Relaxed structures from a DFT study of Ga on Sn's site in SnO2 (P42/mnm)

They can include metastable forms, forms that only their symmetry keeps from distorting, and reference structures, such as a clean host or a free molecule. Many lattices were held, and may come from another functional. Learned potentials proposed many of the starting structures, and made any amorphous part.

A supercell with the defect (1 Ga, 80 O and 39 Sn atoms, charge +1, net moment 2 μB), relaxed in HSE06:
120
Lattice="9.5191 -4.7596 -6.4013 -4.7596 -9.5191 6.4013 -9.5191 4.7596 -6.4013" pbc="T T T"
O 0.911 -0.927 -11.197
O 1.444 -3.299 -9.601
O -1.486 -1.463 -9.584
Sn -0.011 -0.01 -9.598
O -3.285 1.476 -9.612
O -3.823 -5.694 -7.996
O -0.947 -3.849 -7.982
O 3.832 -3.835 -8.005
Sn -2.414 -2.401 -7.98
Sn 2.37 -2.382 -8.001
O -3.854 -0.924 -7.997
O 0.906 -0.933 -7.998
O -5.691 0.926 -8
O -3.29 -8.075 -6.401
O -1.448 -6.237 -6.402
O 3.315 -6.224 -6.402
Ga -4.559 -4.96 -6.401
Sn 0.01 -4.783 -6.401
Sn 4.756 -4.739 -6.402
O -3.405 -3.348 -6.401
O 1.454 -3.313 -6.401
O 6.237 -3.282 -6.401
O -6.229 -1.452 -6.402
O -1.49 -1.468 -6.402
Sn -4.757 0.016 -6.402
Sn -0.011 -0.007 -6.402
O -8.083 1.47 -6.401
O -3.301 1.465 -6.401
Sn -9.516 4.756 -6.402
O -5.674 -3.843 -4.86
O -5.672 -8.589 -4.802
O -0.901 -8.601 -4.794
O 3.856 -8.612 -4.778
Sn -2.367 -7.16 -4.798
Sn -7.103 -7.119 -4.82
Sn 2.398 -7.147 -4.795
Sn 7.116 -7.113 -4.796
O -3.823 -5.694 -4.807
O 0.927 -5.69 -4.787
O 5.67 -5.666 -4.799
O -0.947 -3.849 -4.821
O 3.832 -3.835 -4.798
Sn -2.414 -2.401 -4.823
Sn 2.37 -2.382 -4.802
Sn -7.222 -2.289 -4.808
O -8.644 -0.871 -4.809
O -3.854 -0.924 -4.806
O 0.906 -0.933 -4.805
O -5.691 0.926 -4.803
Sn -7.147 2.385 -4.8
O -1.457 -10.98 -3.197
Sn 4.835 -9.592 -3.232
Sn 0.011 -9.534 -3.198
O -3.301 -8.07 -3.195
O 1.484 -8.07 -3.174
O 6.171 -8.056 -3.182
O -6.206 -6.185 -3.215
O -1.463 -6.218 -3.196
O 3.313 -6.227 -3.174
Sn -9.508 -4.775 -3.204
Sn -4.684 -4.833 -3.169
Sn -0.029 -4.738 -3.216
Sn 4.767 -4.737 -3.196
O -8.035 -3.311 -3.227
O -3.348 -3.297 -3.219
O 1.444 -3.299 -3.202
O -10.982 -1.459 -3.206
O -6.206 -1.467 -3.227
O -1.486 -1.463 -3.219
Sn -9.548 0.022 -3.186
Sn -4.752 0.022 -3.205
Sn -0.011 -0.01 -3.205
O -3.285 1.476 -3.191
Sn 2.416 -11.878 -1.582
O 0.95 -10.433 -1.595
O -5.681 -8.589 -1.6
O -0.897 -8.603 -1.599
Sn -2.362 -7.167 -1.594
Sn -7.135 -7.135 -1.602
Sn 2.297 -7.049 -1.594
O -8.583 -5.679 -1.603
O -3.812 -5.705 -1.567
O 0.875 -5.63 -1.593
O -5.663 -3.853 -1.624
O -10.42 -3.841 -1.608
O -0.967 -3.818 -1.618
Sn -11.886 -2.4 -1.604
Sn -7.121 -2.387 -1.607
Sn -2.403 -2.354 -1.606
Sn 2.372 -2.374 -1.601
O -8.592 -0.93 -1.614
O -3.849 -0.907 -1.603
O 0.911 -0.927 -1.606
O 3.845 -8.603 -1.542
O -1.458 -10.983 0
O 3.362 -10.891 0
Sn 0.007 -9.537 0
O -3.284 -8.093 0
O 1.466 -8.051 0
O -10.978 -6.213 0
O -6.213 -6.212 0
O -1.447 -6.226 0
Sn -9.509 -4.762 0
Sn -4.765 -4.748 0
Sn -0.065 -4.701 0
O -8.039 -3.31 0
O -3.315 -3.287 0
O -1.47 -1.447 0
O 0.95 -10.433 1.594
O -5.681 -8.589 1.6
O -0.897 -8.603 1.599
Sn -2.362 -7.167 1.593
Sn -7.135 -7.135 1.602
O -8.583 -5.679 1.603
O -3.812 -5.705 1.567
O -0.967 -3.818 1.617
O -1.457 -10.98 3.196
O -3.3 -8.071 3.195
O -6.206 -6.184 3.215
O -5.672 -8.589 4.802
